Relaxed point defects in CsSnCl3 (Pm-3m)

Each is one defect in a periodic cell, named by the atoms that it adds and removes. Nearby atoms may have rearranged, and its site needn't be the most stable one. Unless it was free, the lattice is the bulk crystal's, which may come from another functional.

One Cl vacancy (Cl29Cs10Sn10, charge +1), loosely relaxed in r2SCAN+rVV10:
49
Lattice="-5.5209 0 -11.0419 5.5209 -11.0419 0 -11.0419 0 5.5209" pbc="T T T"
Cl -2.762 -11.019 -8.277
Cl -5.147 -8.285 -8.308
Sn -2.589 -8.278 -8.284
Cl -2.77 -5.524 -8.308
Cl -5.521 -2.773 -8.276
Sn -2.759 -2.762 -8.282
Sn -8.263 -2.745 -8.289
Cs -11.039 -5.322 -5.673
Cl -8.262 -8.297 -5.531
Cl -2.753 -8.279 -5.542
Cs -5.529 -5.489 -5.526
Cl -8.28 -2.756 -5.522
Cl -2.76 -2.777 -5.518
Cl -13.8 -2.746 -5.525
Cs -11.036 -0.03 -5.515
Cs -5.519 -0.198 -5.37
Cl 2.767 -11.034 -2.769
Sn -8.439 -8.291 -2.762
Cl -5.886 -8.286 -2.753
Sn -2.768 -8.291 -2.761
Cl -8.259 -5.542 -2.777
Cl -2.717 -5.531 -2.752
Cl -11.04 -2.761 -2.766
Sn -8.295 -2.782 -2.754
Sn -2.77 -2.777 -2.756
Cl 0.002 -2.761 -2.759
Cl -8.27 -11.03 -2.741
Cl -0.085 -8.292 -2.743
Cl -5.519 -2.787 -2.742
Cl -8.24 0 -2.748
Cs 0.005 -0.183 -0.159
Cl -8.299 -8.267 -0.018
Cl -2.759 -8.279 -0.015
Cl 2.806 -8.301 -0.02
Cs -5.534 -5.488 -0.002
Cs 0.014 -5.494 0.015
Cl -8.291 -2.769 0.003
Cl -2.746 -2.764 -0.004
Cs -11.053 -0.024 -0.019
Cs -5.505 -0.036 -0.005
Cs -11.046 -5.335 0.158
Cl -2.798 -11.025 2.743
Cl -5.429 -8.275 2.739
Cl -5.52 -2.735 2.742
Sn -8.275 -8.283 2.757
Sn -2.744 -8.274 2.76
Cl -8.28 -5.523 2.77
Cl -2.793 -5.515 2.758
Sn -8.267 -2.748 2.755

One Sn vacancy (Cl30Cs10Sn9, charge -2), relaxed in r2SCAN+rVV10:
49
Lattice="-5.5209 0 -11.0419 5.5209 -11.0419 0 -11.0419 0 5.5209" pbc="T T T"
Cl -2.615 -5.574 -8.367
Sn -2.6 -8.262 -8.308
Sn -8.285 -2.763 -8.289
Cl -5.531 -2.677 -8.314
Cl -8.202 -0.067 -8.33
Cl -5.524 -8.272 -8.238
Cl -8.164 -5.544 -8.232
Cs 0.165 -10.858 -5.691
Cl -8.283 -8.304 -5.493
Cl -2.768 -8.289 -5.516
Cl -8.281 -2.837 -5.528
Cl -13.8 -2.69 -5.525
Cl -2.752 -2.679 -5.516
Cs -10.889 -10.884 -5.37
Cs -5.649 -10.876 -5.375
Cs -10.901 -5.72 -5.372
Cs -5.699 -5.713 -5.343
Cl 2.637 -11.017 -2.808
Cl -11.006 -8.297 -2.76
Cl -5.563 -8.27 -2.75
Cl -0.002 -8.287 -2.8
Sn -8.292 -2.881 -2.769
Cl -11.047 -2.755 -2.769
Sn -2.763 -2.761 -2.759
Sn -13.8 -2.643 -2.756
Cl -13.763 -0.034 -2.773
Cl -2.897 -10.99 -2.666
Sn -2.923 -8.302 -2.726
Cl -8.334 -5.489 -2.746
Cl -2.84 -5.454 -2.714
Cl -5.52 -2.859 -2.724
Cl -0.003 -2.831 -2.723
Cs -5.67 -10.846 -0.145
Cs -10.923 -5.685 -0.135
Cs -5.685 -5.68 -0.146
Cs -0.02 -10.988 -0.005
Cl -8.291 -8.264 -0.021
Cl -2.778 -8.294 0.009
Cl 2.785 -8.263 -0.001
Cs 0.013 -5.577 0.009
Cl -8.289 -2.834 0.004
Cl -2.752 -2.767 -0.002
Sn -8.318 -8.278 2.621
Cl -8.308 -5.498 2.721
Cl -5.529 -2.697 2.712
Cl -5.523 -8.287 2.752
Sn -8.283 -2.761 2.761
Cl -8.246 -0.021 2.8
Sn -2.727 -8.286 2.905

One interstitial Cl atom (Cl31Cs10Sn10, charge +1), loosely relaxed in r2SCAN+rVV10:
51
Lattice="-5.5209 0 -11.0419 5.5209 -11.0419 0 -11.0419 0 5.5209" pbc="T T T"
Cl -5.651 -8.34 -8.503
Cl -5.514 -3.078 -8.255
Sn -8.246 -2.771 -8.264
Sn -2.777 -2.739 -8.273
Cl -8.241 -5.67 -8.165
Cl -2.393 -5.538 -8.155
Cl -7.947 -0.101 -8.202
Sn -2.299 -8.264 -8.115
Cl -0.085 -8.283 -6.701
Cl -3.343 -8.276 -5.685
Cs -11.084 -5.113 -5.62
Cs -10.973 -0.038 -5.567
Cl -7.585 -8.29 -5.489
Cs -5.489 -5.479 -5.476
Cl -13.854 -2.857 -5.518
Cl -8.286 -2.746 -5.507
Cl -2.743 -2.656 -5.504
Cs -5.518 -0.362 -5.382
Cl -10.887 -8.271 -4.482
Cl 0.313 -8.253 -3.018
Cl -8.743 -11.033 -2.854
Sn -8.869 -8.283 -2.934
Cl -2.723 -10.922 -2.782
Sn -2.799 -8.271 -2.776
Cl -8.733 -5.437 -2.826
Cl -2.74 -5.314 -2.836
Cl -0.001 -2.756 -2.76
Cl -11.051 -2.39 -2.774
Cl 2.741 -10.767 -2.742
Cl -5.524 -2.954 -2.72
Sn -8.34 -2.759 -2.744
Sn -2.783 -2.727 -2.731
Cl -5.343 -8.237 -2.581
Cl 2.469 -8.244 -0.329
Cl -2.716 -8.27 -0.076
Cs -0.038 -0.426 -0.082
Cs -0.046 -10.995 0.025
Cs -5.446 -10.918 -0.01
Cs -5.453 -5.601 -0.005
Cs -0.039 -5.619 0.034
Cl -2.745 -2.879 0.01
Cl -8.322 -2.664 0.016
Cs -11.054 -5.127 0.107
Cl -7.959 -8.318 0.263
Sn -8.265 -8.277 2.735
Cl -8.239 -5.788 2.704
Cl -5.523 -2.61 2.728
Sn -8.269 -2.796 2.754
Cl -5.805 -8.304 2.94
Sn -2.658 -8.3 2.921
Cl -8.268 -0.212 2.859

One interstitial Cl atom (Cl31Cs10Sn10, charge -1), relaxed in r2SCAN+rVV10:
51
Lattice="-5.5209 0 -11.0419 5.5209 -11.0419 0 -11.0419 0 5.5209" pbc="T T T"
Cl -5.537 -2.886 -8.541
Cl -2.833 -10.904 -8.436
Cl -5.536 -8.159 -8.391
Sn -2.755 -8.159 -8.279
Sn -8.318 -2.732 -8.278
Cl -8.373 -5.432 -8.144
Cl -2.615 -5.391 -7.739
Cl -2.84 -2.571 -5.676
Cs -5.497 -5.326 -5.615
Cl -7.922 -2.588 -5.645
Cl -13.826 -0.975 -5.626
Cs 0.135 -10.998 -5.514
Cl -2.55 -8.526 -5.468
Cl -8.214 -8.323 -5.497
Cs -10.749 -5.681 -5.491
Cl -13.843 -4.305 -5.511
Cs -5.1 -10.966 -5.392
Cl -2.809 -5.475 -3.071
Sn -13.811 -2.778 -3.09
Cl -11.048 -2.703 -2.886
Sn -2.783 -2.695 -2.876
Cl -5.514 -8.358 -2.799
Cl -11.05 -8.312 -2.816
Sn -8.261 -8.336 -2.787
Sn -2.736 -8.216 -2.761
Cl -8.27 -5.43 -2.779
Cl -5.506 -2.801 -2.783
Cl 2.548 -11.011 -2.711
Cl -0.004 -7.992 -2.66
Sn -8.276 -2.722 -2.673
Cl -2.644 -10.951 -2.479
Cl -8.261 -10.941 -2.396
Cl 0.011 -2.627 -2.412
Cs -5.635 -5.477 -0.15
Cl -3.076 -2.853 -0.12
Cl -8.291 -2.838 -0.066
Cs 5.086 -10.895 -0.04
Cl -8.338 -8.251 0.037
Cl -2.975 -7.9 0.024
Cs -10.895 -5.461 0.006
Cs -0.452 -5.47 -0.03
Cs -5.488 -0.082 -0.017
Cs -11.077 -0.027 -0.028
Cl 2.839 -8.061 0.056
Cl -2.72 -10.957 2.076
Cl -8.078 -5.5 2.339
Sn -2.77 -8.368 2.713
Sn -8.278 -8.092 2.748
Cl -5.537 -8.437 2.759
Cl -5.481 -2.641 3.323
Sn -8.271 -2.632 3.392

One interstitial Cs atom (Cl30Cs11Sn10, charge +1), loosely relaxed in r2SCAN+rVV10:
51
Lattice="-5.5209 0 -11.0419 5.5209 -11.0419 0 -11.0419 0 5.5209" pbc="T T T"
Cl -5.528 -2.677 -8.555
Cl -2.752 -11.024 -8.304
Sn -2.757 -8.248 -8.275
Sn -8.278 -2.788 -8.299
Sn -2.764 -2.843 -8.228
Cl -5.528 -8.384 -8.03
Cl -2.693 -5.508 -8.039
Cl -2.406 -8.349 -5.54
Cl -8.291 -7.775 -5.547
Cs -5.487 -5.563 -5.475
Cs -11.023 -5.531 -5.531
Cs 0.02 -5.541 -5.484
Cl -13.813 -3.404 -5.517
Cl -7.997 -2.875 -5.521
Cl -2.774 -2.902 -5.517
Cs -13.752 -0.075 -5.496
Cs -5.424 -0.013 -5.533
Cs -10.069 -0.041 -5.397
Cl -11.05 -8.384 -2.999
Cl 2.513 -11.017 -2.912
Cl -5.521 -8.438 -2.91
Cl -11.05 -2.588 -2.913
Sn -2.712 -8.254 -2.753
Cl -2.768 -5.512 -2.764
Cl -5.534 -2.947 -2.774
Sn -2.806 -2.784 -2.776
Sn -8.286 -8.233 -2.72
Cl 0.002 -8.083 -2.739
Sn -8.245 -2.793 -2.738
Cl -8.33 -5.525 -2.643
Cl -0.016 -2.66 -2.637
Cl -7.997 0 -2.615
Cl -8.266 -11.033 -2.204
Cs 4.603 -10.972 -0.145
Cs -5.513 -11.035 -0.01
Cs -0.1 -11.029 0.041
Cl -8.29 -8.16 -0.015
Cl -2.769 -8.136 -0.03
Cl 2.502 -8.148 -0.008
Cs -5.532 -5.489 -0.04
Cs -0.071 -5.499 -0.043
Cl -8.266 -2.856 0.012
Cl -3.085 -2.686 0.004
Cl -2.806 -11.011 2.249
Cl -8.205 -5.497 2.582
Cl -2.805 -5.502 2.557
Sn -8.315 -8.239 2.732
Sn -2.764 -8.213 2.698
Sn -8.281 -2.829 2.725
Cl -5.533 -8.428 2.879
Cl -5.53 -2.647 2.997

Sn in place of one Cs atom (Cl30Cs9Sn11, charge +1), relaxed in r2SCAN+rVV10:
50
Lattice="-5.5209 0 -11.0419 5.5209 -11.0419 0 -11.0419 0 5.5209" pbc="T T T"
Cl -2.313 -11.032 -8.614
Cl -5.683 -8.242 -8.468
Cl -2.762 -5.535 -8.269
Sn -2.791 -8.191 -8.192
Sn -8.29 -2.841 -8.214
Cl -0.164 -8.079 -8.145
Cl -5.674 -2.947 -8.101
Cs -0.041 -11.033 -5.616
Cl -2.866 -8.422 -5.547
Cl -8.111 -8.081 -5.527
Cs -11.003 -5.506 -5.504
Cs -5.53 -5.517 -5.463
Cl -13.628 -2.846 -5.522
Cl -2.783 -2.802 -5.51
Cl -8.372 -2.739 -5.549
Cs -5.694 -11.015 -5.406
Cl -0.146 -2.973 -2.927
Sn -2.753 -2.837 -2.852
Sn -8.318 -8.276 -2.809
Sn -13.83 -2.718 -2.799
Cl -2.863 -11.03 -2.724
Cl -0.154 -8.444 -2.703
Cl -5.674 -8.276 -2.683
Sn -2.8 -8.328 -2.709
Cl -8.193 -5.529 -2.723
Cl -11.192 -2.806 -2.7
Sn -8.311 -2.772 -2.72
Cl -5.67 -2.656 -2.727
Cl -2.78 -5.477 -2.626
Cl -13.704 -0.012 -2.633
Cl 3.248 -11.014 -2.464
Sn 4.435 -10.99 -0.014
Cl 3.064 -8.673 -0.014
Cl -8.349 -8.309 0.005
Cl -2.834 -8.344 -0.006
Cs -5.623 -5.577 -0.022
Cs -11.026 -5.489 -0.033
Cs -0.016 -5.434 0.003
Cl -8.323 -2.795 -0.006
Cl -2.35 -2.333 -0.008
Cs -11.03 -0.016 0.012
Cs -5.729 -0.015 -0.019
Cl -5.679 -8.083 2.618
Cl -2.759 -5.496 2.564
Cl -5.67 -2.795 2.591
Cl -2.665 -11.034 2.75
Sn -8.288 -8.193 2.668
Sn -2.79 -8.3 2.76
Cl -8.301 -5.526 2.845
Sn -8.295 -2.73 2.78
